Relaxed crystal structures

Co3WN5 (I4/mmm), relaxed in r2SCAN:
{"group": "I4/mmm", "cell": {"a": 3.984, "c": 24.684}, "sites": [["Co", "4c", 0, 0.5, 0], ["Co", "8g", 0, 0.5, 0.1554], ["W", "4e", 0, 0, 0.0673], ["N", "4e", 0, 0, 0.1493], ["N", "8g", 0, 0.5, 0.0745], ["N", "8g", 0, 0.5, 0.2272]]}

Co3WN5 (C2221), relaxed in r2SCAN:
{"group": "C222_1", "cell": {"a": 21.279, "b": 4.477, "c": 4.445}, "sites": [["Co", "4a", 0.2496, 0, 0], ["Co", "4a", 0.0463, 0, 0], ["Co", "4a", 0.4536, 0, 0], ["W", "4a", 0.6482, 0, 0], ["N", "4b", 0, 0.2468, 0.25], ["N", "8c", 0.0937, 0.267, 0.7677], ["N", "8c", 0.2037, 0.2704, 0.2314]]}

Co3WN5 (P3m1), relaxed in r2SCAN:
{"group": "P3m1", "cell": {"a": 2.927, "c": 12.688}, "sites": [["W", "1b", "1/3", "2/3", 0.4], ["N", "1a", 0, 0, 0.4937], ["N", "1a", 0, 0, 0.3035], ["Co", "1a", 0, 0, 0.6414], ["Co", "1a", 0, 0, 0.1578], ["N", "1c", "2/3", "1/3", 0.1169], ["N", "1c", "2/3", "1/3", 0.6952], ["Co", "1c", "2/3", "1/3", 0.8412], ["N", "1b", "1/3", "2/3", 0.8827]]}

W2N3 (P63/mcm), no spin, relaxed in r2SCAN:
{"group": "P6_3/mcm", "cell": {"a": 4.974, "c": 10.058}, "sites": [["W", "6g", 0.3425, 0, 0.25], ["W", "2b", 0, 0, 0], ["N", "12k", 0.6767, 0, 0.1231]]}

Co3WN5 (P-1), relaxed in r2SCAN:
{"group": "P-1", "cell": {"a": 5.066, "b": 5.07, "c": 41.384, "alpha": 91.91, "beta": 90.27, "gamma": 119.4}, "sites": [["Co", "2i", 0.0045, 0.1824, 0.1397], ["Co", "2i", 0.011, 0.8652, 0.1988], ["Co", "2i", 0.0176, 0.5487, 0.2605], ["Co", "2i", 0.0234, 0.2307, 0.3219], ["Co", "2i", 0.31, 0.4358, 0.6781], ["Co", "2i", 0.3157, 0.1179, 0.7395], ["Co", "2i", 0.3229, 0.8019, 0.801], ["Co", "2i", 0.3299, 0.4839, 0.8604], ["Co", "2i", 0.3394, 0.8515, 0.1398], ["Co", "2i", 0.3436, 0.5322, 0.1989], ["Co", "2i", 0.3512, 0.2154, 0.2605], ["Co", "2i", 0.3568, 0.8975, 0.3219], ["W", "2i", 0.0116, 0.1814, 0.9358], ["W", "2i", 0.3165, 0.489, 0.0641], ["W", "2i", 0.3402, 0.8403, 0.9364], ["W", "2i", 0.3626, 0.1428, 0.0003], ["N", "2i", 0.0032, 0.8335, 0.9068], ["N", "2i", 0.0045, 0.8647, 0.9683], ["N", "2i", 0.0063, 0.8534, 0.1537], ["N", "2i", 0.0137, 0.5379, 0.2155], ["N", "2i", 0.0186, 0.2188, 0.2771], ["N", "2i", 0.0236, 0.8999, 0.3346], ["N", "2i", 0.0756, 0.4226, 0.5876], ["N", "2i", 0.1721, 0.7013, 0.4123], ["N", "2i", 0.3096, 0.7668, 0.6654], ["N", "2i", 0.3149, 0.4478, 0.7229], ["N", "2i", 0.3168, 0.8137, 0.0328], ["N", "2i", 0.3191, 0.1291, 0.7845], ["N", "2i", 0.3252, 0.8109, 0.8461], ["N", "2i", 0.3322, 0.8376, 0.0933], ["N", "2i", 0.3392, 0.4981, 0.9071], ["N", "2i", 0.3396, 0.5211, 0.1538], ["N", "2i", 0.3473, 0.2051, 0.2155], ["N", "2i", 0.3516, 0.8854, 0.2771], ["N", "2i", 0.3568, 0.5663, 0.3346], ["N", "2i", 0.3575, 0.4985, 0.9687]]}

Co3WN5 (P3m1), relaxed in r2SCAN:
{"group": "P3m1", "cell": {"a": 2.925, "c": 37.829}, "sites": [["N", "1c", "2/3", "1/3", 0.0021], ["Co", "1a", 0, 0, 0.0161], ["N", "1a", 0, 0, 0.0649], ["Co", "1b", "1/3", "2/3", 0.0846], ["N", "1b", "1/3", "2/3", 0.134], ["Co", "1c", "2/3", "1/3", 0.1493], ["N", "1c", "2/3", "1/3", 0.199], ["W", "1a", 0, 0, 0.2309], ["N", "1c", "2/3", "1/3", 0.2647], ["Co", "1a", 0, 0, 0.3006], ["N", "1b", "1/3", "2/3", 0.3378], ["W", "1a", 0, 0, 0.3714], ["N", "1b", "1/3", "2/3", 0.405], ["Co", "1a", 0, 0, 0.4422], ["N", "1c", "2/3", "1/3", 0.4781], ["W", "1a", 0, 0, 0.512], ["N", "1c", "2/3", "1/3", 0.5439], ["Co", "1c", "2/3", "1/3", 0.5935], ["N", "1b", "1/3", "2/3", 0.6088], ["Co", "1b", "1/3", "2/3", 0.6581], ["N", "1a", 0, 0, 0.6767], ["Co", "1a", 0, 0, 0.7259], ["N", "1c", "2/3", "1/3", 0.7443], ["Co", "1c", "2/3", "1/3", 0.7932], ["N", "1b", "1/3", "2/3", 0.8072], ["N", "1a", 0, 0, 0.8867], ["N", "1a", 0, 0, 0.9156]]}

Co3WN5 (Cm), relaxed in r2SCAN:
{"group": "Cm", "cell": {"a": 5.087, "b": 2.915, "c": 87.9, "beta": 90}, "sites": [["Co", "2a", 0, 0, 0], ["Co", "2a", 0.0001, 0, 0.0607], ["Co", "2a", 0.0005, 0, 0.9393], ["Co", "2a", 0.0007, 0, 0.1214], ["Co", "2a", 0.0184, 0, 0.7564], ["Co", "2a", 0.0213, 0, 0.3043], ["Co", "2a", 0.0412, 0, 0.6703], ["Co", "2a", 0.0497, 0, 0.3903], ["Co", "2a", 0.3447, 0, 0.7855], ["Co", "2a", 0.3467, 0, 0.2752], ["Co", "2a", 0.3708, 0, 0.6991], ["Co", "2a", 0.3719, 0, 0.3615], ["Co", "2a", 0.3932, 0, 0.4481], ["Co", "2a", 0.6698, 0, 0.8133], ["Co", "2a", 0.671, 0, 0.2474], ["Co", "2a", 0.6936, 0, 0.7279], ["Co", "2a", 0.6962, 0, 0.3329], ["Co", "2a", 0.7131, 0, 0.6413], ["Co", "2a", 0.7208, 0, 0.419], ["Co", "2a", 0.9963, 0, 0.1822], ["Co", "2a", 0.9961, 0, 0.8785], ["W", "2a", 0.0021, 0, 0.8485], ["W", "2a", 0.0027, 0, 0.2122], ["W", "2a", 0.0033, 0, 0.9697], ["W", "2a", 0.0035, 0, 0.091], ["W", "2a", 0.9963, 0, 0.909], ["W", "2a", 0.997, 0, 0.0304], ["W", "2a", 0.9967, 0, 0.1517], ["N", "2a", 0.0122, 0, 0.7774], ["N", "2a", 0.0141, 0, 0.2833], ["N", "2a", 0.0375, 0, 0.6915], ["N", "2a", 0.0397, 0, 0.3691], ["N", "2a", 0.0549, 0, 0.537], ["N", "2a", 0.0546, 0, 0.5494], ["N", "2a", 0.0618, 0, 0.4542], ["N", "2a", 0.3295, 0, 0.1372], ["N", "2a", 0.3293, 0, 0.8945], ["N", "2a", 0.3291, 0, 0.9235], ["N", "2a", 0.3298, 0, 0.0158], ["N", "2a", 0.3298, 0, 0.0449], ["N", "2a", 0.3296, 0, 0.1662], ["N", "2a", 0.3374, 0, 0.8067], ["N", "2a", 0.3385, 0, 0.254], ["N", "2a", 0.3613, 0, 0.7202], ["N", "2a", 0.3641, 0, 0.3405], ["N", "2a", 0.3816, 0, 0.6352], ["N", "2a", 0.3901, 0, 0.4271], ["N", "2a", 0.6684, 0, 0.226], ["N", "2a", 0.6676, 0, 0.8348], ["N", "2a", 0.6693, 0, 0.8631], ["N", "2a", 0.6699, 0, 0.1976], ["N", "2a", 0.6704, 0, 0.9552], ["N", "2a", 0.6707, 0, 0.0765], ["N", "2a", 0.6707, 0, 0.1055], ["N", "2a", 0.6705, 0, 0.9842], ["N", "2a", 0.6863, 0, 0.749], ["N", "2a", 0.6893, 0, 0.3118], ["N", "2a", 0.7103, 0, 0.6623], ["N", "2a", 0.7164, 0, 0.3978], ["N", "2a", 0.7194, 0, 0.5856], ["N", "2a", 0.719, 0, 0.598], ["N", "2a", 0.7273, 0, 0.5008], ["N", "2a", 0.7277, 0, 0.4884]]}

Co3WN5 (Cm), relaxed in r2SCAN:
{"group": "Cm", "cell": {"a": 5.104, "b": 2.935, "c": 38.254, "beta": 90.09}, "sites": [["Co", "2a", 0, 0, 0], ["Co", "2a", 0, 0, 0.3698], ["Co", "2a", 0.0005, 0, 0.7898], ["Co", "2a", 0.0011, 0, 0.1591], ["Co", "2a", 0.3249, 0, 0.8531], ["Co", "2a", 0.3315, 0, 0.306], ["Co", "2a", 0.3442, 0, 0.6569], ["Co", "2a", 0.6697, 0, 0.437], ["Co", "2a", 0.672, 0, 0.7231], ["W", "2a", 0.6426, 0, 0.0795], ["W", "2a", 0.6575, 0, 0.9338], ["W", "2a", 0.6603, 0, 0.2253], ["N", "2a", 0.0125, 0, 0.6433], ["N", "2a", 0.3234, 0, 0.9025], ["N", "2a", 0.3242, 0, 0.9683], ["N", "2a", 0.3262, 0, 0.1908], ["N", "2a", 0.3269, 0, 0.2565], ["N", "2a", 0.338, 0, 0.4506], ["N", "2a", 0.3407, 0, 0.7052], ["N", "2a", 0.6663, 0, 0.7716], ["N", "2a", 0.6688, 0, 0.3888], ["N", "2a", 0.6776, 0, 0.5361], ["N", "2a", 0.6781, 0, 0.5647], ["N", "2a", 0.9776, 0, 0.0482], ["N", "2a", 0.9783, 0, 0.1108], ["N", "2a", 0.9916, 0, 0.8385], ["N", "2a", 0.9979, 0, 0.3209]]}

Co3WN5 (P31m), relaxed in r2SCAN:
{"group": "P31m", "cell": {"a": 5.018, "c": 12.131}, "sites": [["W", "1a", 0, 0, 0], ["W", "2b", "1/3", "2/3", 0.0198], ["N", "3c", 0.3143, 0, 0.1122], ["Co", "1a", 0, 0, 0.2125], ["N", "3c", 0.7082, 0, 0.3186], ["Co", "3c", 0.3669, 0, 0.3667], ["N", "3c", 0.3196, 0, 0.5179], ["Co", "3c", 0.6489, 0, 0.5779], ["N", "3c", 0.6215, 0, 0.7237], ["Co", "2b", "1/3", "2/3", 0.7973], ["N", "3c", 0.3458, 0, 0.9096]]}

Co3WN5 (P3m1), relaxed in r2SCAN:
{"group": "P3m1", "cell": {"a": 2.96, "c": 11.454}, "sites": [["W", "1b", "1/3", "2/3", 0], ["N", "1a", 0, 0, 0.1023], ["Co", "1a", 0, 0, 0.2679], ["N", "1c", "2/3", "1/3", 0.3191], ["Co", "1c", "2/3", "1/3", 0.4819], ["N", "1b", "1/3", "2/3", 0.5363], ["Co", "1b", "1/3", "2/3", 0.6967], ["N", "1a", 0, 0, 0.7675], ["N", "1a", 0, 0, 0.8889]]}

Co3WN5 (P3m1), relaxed in r2SCAN:
{"group": "P3m1", "cell": {"a": 2.909, "c": 25.084}, "sites": [["N", "1a", 0, 0, 0.0134], ["N", "1a", 0, 0, 0.0577], ["Co", "1a", 0, 0, 0.1303], ["N", "1c", "2/3", "1/3", 0.1832], ["W", "1a", 0, 0, 0.2353], ["N", "1c", "2/3", "1/3", 0.2861], ["Co", "1a", 0, 0, 0.3432], ["N", "1b", "1/3", "2/3", 0.3982], ["W", "1a", 0, 0, 0.4496], ["N", "1b", "1/3", "2/3", 0.4979], ["Co", "1b", "1/3", "2/3", 0.5724], ["N", "1c", "2/3", "1/3", 0.5945], ["Co", "1c", "2/3", "1/3", 0.6687], ["N", "1a", 0, 0, 0.6975], ["Co", "1a", 0, 0, 0.7715], ["N", "1b", "1/3", "2/3", 0.7988], ["Co", "1b", "1/3", "2/3", 0.873], ["N", "1c", "2/3", "1/3", 0.8945]]}

Co3WN5 (P3m1), relaxed in r2SCAN:
{"group": "P3m1", "cell": {"a": 2.915, "c": 100.703}, "sites": [["N", "1a", 0, 0, 0], ["N", "1a", 0, 0, 0.011], ["Co", "1a", 0, 0, 0.0291], ["N", "1c", "2/3", "1/3", 0.0423], ["W", "1a", 0, 0, 0.0553], ["N", "1c", "2/3", "1/3", 0.068], ["Co", "1a", 0, 0, 0.082], ["N", "1b", "1/3", "2/3", 0.096], ["W", "1a", 0, 0, 0.1087], ["N", "1b", "1/3", "2/3", 0.1214], ["Co", "1a", 0, 0, 0.1354], ["N", "1c", "2/3", "1/3", 0.1494], ["W", "1a", 0, 0, 0.1621], ["N", "1c", "2/3", "1/3", 0.1748], ["Co", "1a", 0, 0, 0.1888], ["N", "1b", "1/3", "2/3", 0.2028], ["W", "1a", 0, 0, 0.2155], ["N", "1b", "1/3", "2/3", 0.2282], ["Co", "1a", 0, 0, 0.2422], ["N", "1c", "2/3", "1/3", 0.2562], ["W", "1a", 0, 0, 0.2689], ["N", "1c", "2/3", "1/3", 0.2816], ["Co", "1a", 0, 0, 0.2957], ["N", "1b", "1/3", "2/3", 0.3096], ["W", "1a", 0, 0, 0.3223], ["N", "1b", "1/3", "2/3", 0.335], ["Co", "1a", 0, 0, 0.3491], ["N", "1c", "2/3", "1/3", 0.363], ["W", "1a", 0, 0, 0.3758], ["N", "1c", "2/3", "1/3", 0.3884], ["Co", "1a", 0, 0, 0.4026], ["N", "1b", "1/3", "2/3", 0.4163], ["W", "1a", 0, 0, 0.429], ["N", "1b", "1/3", "2/3", 0.441], ["Co", "1b", "1/3", "2/3", 0.4597], ["N", "1c", "2/3", "1/3", 0.4651], ["Co", "1c", "2/3", "1/3", 0.4835], ["N", "1a", 0, 0, 0.4911], ["Co", "1a", 0, 0, 0.5094], ["N", "1b", "1/3", "2/3", 0.5153], ["Co", "1b", "1/3", "2/3", 0.5337], ["N", "1c", "2/3", "1/3", 0.5411], ["Co", "1c", "2/3", "1/3", 0.5593], ["N", "1a", 0, 0, 0.5654], ["Co", "1a", 0, 0, 0.5837], ["N", "1b", "1/3", "2/3", 0.5907], ["Co", "1b", "1/3", "2/3", 0.6091], ["N", "1c", "2/3", "1/3", 0.6159], ["Co", "1c", "2/3", "1/3", 0.6343], ["N", "1a", 0, 0, 0.6405], ["Co", "1a", 0, 0, 0.6588], ["N", "1b", "1/3", "2/3", 0.6661], ["Co", "1b", "1/3", "2/3", 0.6845], ["N", "1c", "2/3", "1/3", 0.6904], ["Co", "1c", "2/3", "1/3", 0.7088], ["N", "1a", 0, 0, 0.7162], ["Co", "1a", 0, 0, 0.7345], ["N", "1b", "1/3", "2/3", 0.7406], ["Co", "1b", "1/3", "2/3", 0.7589], ["N", "1c", "2/3", "1/3", 0.7663], ["Co", "1c", "2/3", "1/3", 0.7847], ["N", "1a", 0, 0, 0.7907], ["Co", "1a", 0, 0, 0.809], ["N", "1b", "1/3", "2/3", 0.8165], ["Co", "1b", "1/3", "2/3", 0.8348], ["N", "1c", "2/3", "1/3", 0.8401], ["N", "1b", "1/3", "2/3", 0.8726], ["N", "1b", "1/3", "2/3", 0.8835], ["N", "1a", 0, 0, 0.9152], ["N", "1a", 0, 0, 0.926], ["N", "1b", "1/3", "2/3", 0.9577], ["N", "1b", "1/3", "2/3", 0.9685]]}

Co3WN5 (P63mc), relaxed in r2SCAN:
{"group": "P6_3mc", "cell": {"a": 2.9, "c": 22.52}, "sites": [["Co", "2b", "1/3", "2/3", 0], ["Co", "2b", "1/3", "2/3", 0.2461], ["Co", "2b", "1/3", "2/3", 0.6054], ["W", "2b", "1/3", "2/3", 0.3618], ["N", "2a", 0, 0, 0.1456], ["N", "2a", 0, 0, 0.2052], ["N", "2b", "1/3", "2/3", 0.5242], ["N", "2b", "1/3", "2/3", 0.8036], ["N", "2b", "1/3", "2/3", 0.9159]]}

Co3WN5 (P3m1), relaxed in r2SCAN:
{"group": "P3m1", "cell": {"a": 2.954, "c": 11.617}, "sites": [["W", "1b", "1/3", "2/3", 0], ["N", "1a", 0, 0, 0.1046], ["Co", "1a", 0, 0, 0.2654], ["N", "1c", "2/3", "1/3", 0.3111], ["Co", "1c", "2/3", "1/3", 0.4673], ["N", "1b", "1/3", "2/3", 0.5522], ["N", "1b", "1/3", "2/3", 0.6634], ["Co", "1a", 0, 0, 0.7378], ["N", "1a", 0, 0, 0.8979]]}
